Relaxed structures: I41/amd Sn(101) on P63/mmc Zr3Al3C5(0001)

2 cells of Sn(101) on 4 of Zr3Al3C5(0001), with [010] along [1-100]; the film is strained by +0.6% and −0.8% in the plane and +0.2% along its normal. The learned potential PET-MAD placed the film on the substrate, for up to three pairs of terminations. DFT then relaxed up to 6 Å on each side of the interface, with the rest of the substrate held and the rest of the film rigid, and the same atoms of each slab alone.

The interface (Al12C20Sn20Zr12), relaxed in r2SCAN+rVV10:
64
Lattice="0 5.7924 0 -6.6886 0 0 0 0 40.32" pbc="T T F"
Al -5.02 2.894 7.017
Al -1.675 2.894 7.017
Al -3.348 5.79 7.017
Al -0.003 5.79 7.017
C -5.02 0.963 7.218
C -1.675 0.963 7.218
C -3.348 3.859 7.218
C -0.003 3.859 7.218
Al -5.015 0.967 9.184
Al -1.671 0.967 9.184
Al -6.687 3.863 9.184
Al -3.343 3.863 9.184
C -6.687 0.001 10.065
C -3.343 0.001 10.065
C -5.015 2.897 10.065
C -1.671 2.897 10.065
Zr -3.344 1.931 11.489
Zr 0 1.931 11.489
Zr -5.016 4.827 11.489
Zr -1.672 4.827 11.489
C -5.016 0.965 12.743
C -1.672 0.965 12.743
C -3.344 3.862 12.743
C 0 3.862 12.743
Zr -5.016 2.893 14.139
Zr -1.671 2.893 14.138
Zr -3.344 5.789 14.138
Zr 0 5.789 14.139
C -3.345 1.929 15.513
C 0 1.929 15.512
C -5.016 4.825 15.512
C -1.67 4.824 15.513
Zr -5.014 0.961 16.806
Zr -1.671 0.966 16.805
Zr -3.346 3.86 16.805
Zr 0 3.858 16.806
C -5.017 2.893 18.31
C -1.674 2.892 18.297
C -6.682 5.787 18.306
C -3.344 5.79 18.303
Al -6.682 1.927 19.08
Al -3.344 1.929 19.079
Al -5.018 4.824 19.091
Al -1.672 4.824 19.065
Sn -0.455 1.923 21.773
Sn -4.56 4.825 21.824
Sn -1.476 4.821 21.786
Sn -3.516 1.926 21.851
Sn -6.012 1.928 24.45
Sn -5.614 4.824 24.598
Sn -1.983 4.827 24.673
Sn -2.929 1.93 24.841
Sn -0.716 1.93 27.111
Sn -4.06 4.826 27.111
Sn -4.461 1.93 27.833
Sn -1.117 4.826 27.833
Sn -2.236 1.929 29.931
Sn -5.58 4.825 29.931
Sn -5.978 1.931 30.64
Sn -2.634 4.827 30.64
Sn -3.67 1.924 32.656
Sn -0.326 4.821 32.656
Sn -0.783 1.926 33.311
Sn -4.127 4.822 33.311

The strained slab of I41/amd Sn(101) alone (Sn20), relaxed in r2SCAN+rVV10:
20
Lattice="0 5.7924 0 -6.6886 0 0 0 0 25.6" pbc="T T F"
Sn -4.176 1.921 7.205
Sn -0.836 4.816 7.2
Sn -1.265 1.92 7.543
Sn -4.614 4.817 7.544
Sn -5.921 1.92 9.713
Sn -2.578 4.815 9.712
Sn -6.238 4.816 10.25
Sn -2.891 1.919 10.251
Sn -0.733 1.918 12.436
Sn -4.077 4.815 12.436
Sn -4.478 1.918 13.158
Sn -1.134 4.814 13.158
Sn -2.253 1.917 15.256
Sn -5.597 4.813 15.256
Sn -5.995 1.919 15.965
Sn -2.651 4.815 15.965
Sn -3.687 1.913 17.981
Sn -0.343 4.809 17.981
Sn -0.8 1.914 18.636
Sn -4.144 4.811 18.636

The interface (Al12C20Sn20Zr12), relaxed in r2SCAN+rVV10:
64
Lattice="0 5.7924 0 -6.6886 0 0 0 0 40.32" pbc="T T F"
Al -6.688 1.932 7.267
Al -3.344 1.932 7.267
Al -5.016 4.829 7.267
Al -1.671 4.829 7.267
C -6.687 0 7.703
C -3.343 0 7.703
C -5.015 2.896 7.703
C -1.671 2.896 7.703
Zr -5.018 0.966 9.486
Zr -1.674 0.966 9.486
Zr -3.346 3.862 9.486
Zr -0.002 3.862 9.486
C -3.345 1.929 10.695
C -0.001 1.929 10.695
C -5.018 4.826 10.695
C -1.673 4.826 10.695
Zr -3.344 0 12.094
Zr 0 0 12.094
Zr -5.016 2.896 12.094
Zr -1.672 2.896 12.094
C -5.016 0.965 13.478
C -1.672 0.965 13.478
C -3.344 3.862 13.478
C 0 3.862 13.478
Zr -6.687 1.931 14.704
Zr -3.346 1.931 14.705
Zr -5.019 4.826 14.705
Zr -1.668 4.827 14.706
C -3.347 0 16.335
C -5.018 2.898 16.295
C -1.666 2.896 16.324
C 0 5.791 16.289
Al -5.033 0.973 16.968
Al -1.659 0.96 16.962
Al -3.35 3.85 16.962
Al -6.677 3.871 16.974
Al -5.016 2.894 18.942
Al -1.663 2.893 18.882
Al -3.35 5.791 18.853
C -5.018 0.965 18.998
C -1.675 0.963 19.002
C -6.685 3.862 19.013
C -3.34 3.859 18.996
Al -0.001 5.792 18.955
Sn -3.247 3.861 21.339
Sn -5.013 0.975 21.386
Sn -1.789 0.959 21.371
Sn -6.678 3.863 21.41
Sn -0.869 1.008 24.319
Sn -4.108 3.899 24.307
Sn -4.666 1.002 24.706
Sn -1.253 3.903 24.796
Sn -2.457 1.007 26.898
Sn -5.801 3.903 26.898
Sn -6.202 1.006 27.62
Sn -2.858 3.902 27.62
Sn -3.977 1.006 29.718
Sn -0.632 3.902 29.718
Sn -1.031 1.007 30.427
Sn -4.375 3.904 30.427
Sn -5.411 1.001 32.443
Sn -2.067 3.897 32.443
Sn -2.524 1.003 33.098
Sn -5.868 3.899 33.098
